Relaxed surfaces of ThMg2Bi2 (P-3m1)

Miller indices refer to the conventional cell with roughly a = 4.8 Å, c = 7.6 Å. A slab's termination, or an adsorbate's site, needn't be the most stable one. Unless it was free, the lattice is the bulk crystal's, which may come from another functional.

A (01-11) slab (8 Bi, 8 Mg and 4 Th atoms), relaxed in r2SCAN with the first 8 atoms held:
20
Lattice="4.8306 0 0 -2.4153 8.4992 0 0 0 28.8924" pbc="T T F"
Bi 2.415 8.245 12.332
Th 2.415 2.059 12.625
Bi 0 4.373 12.919
Mg 2.415 5.649 13.799
Mg 0 0.528 15.093
Bi 2.415 1.805 15.973
Th 0 4.118 16.267
Bi 2.415 6.432 16.561
Bi 0 5.936 8.63
Bi 2.415 1.92 8.943
Th 2.415 8.234 9.207
Mg 0 3.111 10.069
Mg 2.415 4.923 10.257
Mg 0 6.861 11.398
Mg 0 7.816 17.495
Mg 0 1.254 18.635
Mg 2.415 3.066 18.823
Th 2.415 6.442 19.685
Bi 0 4.257 19.95
Bi 2.415 0.241 20.262

A (0001) slab (4 Bi, 4 Mg and 2 Th atoms), relaxed in r2SCAN:
10
Lattice="4.8306 0 0 -2.4153 4.1834 0 0 0 28.113" pbc="T T F"
Mg 0 2.789 8.216
Bi 2.415 1.394 8.26
Th 0 0 10.284
Bi 0 2.789 12.199
Mg 2.415 1.394 12.928
Mg 0 2.789 15.185
Bi 2.415 1.394 15.914
Th 0 0 17.829
Mg 2.415 1.394 19.897
Bi 0 2.789 19.853

A (01-12) slab (12 Bi, 12 Mg and 6 Th atoms), relaxed in r2SCAN with the first 10 atoms held:
30
Lattice="4.8306 0 0 0 11.1687 0 0 0 30.4291" pbc="T T F"
Bi 2.415 8.551 13.352
Th 0 6.268 13.829
Mg 0 10.045 13.768
Mg 0 2.491 13.89
Bi 2.415 3.985 14.306
Bi 0 0.516 16.124
Mg 2.415 2.01 16.539
Th 2.415 9.402 16.6
Mg 2.415 5.625 16.661
Bi 0 7.119 17.077
Bi 2.415 2.044 7.302
Mg 0 3.417 8.202
Th 0 0.11 8.621
Bi 2.415 8.745 8.655
Bi 0 5.098 10.591
Mg 0 8.428 10.588
Th 2.415 2.752 10.669
Mg 2.415 6.659 10.909
Mg 2.415 10.44 11.012
Bi 0 0.788 11.728
Bi 2.415 3.713 18.701
Mg 0 5.23 19.417
Mg 0 9.01 19.52
Th 0 1.749 19.76
Mg 2.415 7.241 19.841
Bi 2.415 10.572 19.839
Th 2.415 4.391 21.808
Bi 0 6.925 21.774
Mg 2.415 1.084 22.227
Bi 0 2.457 23.127
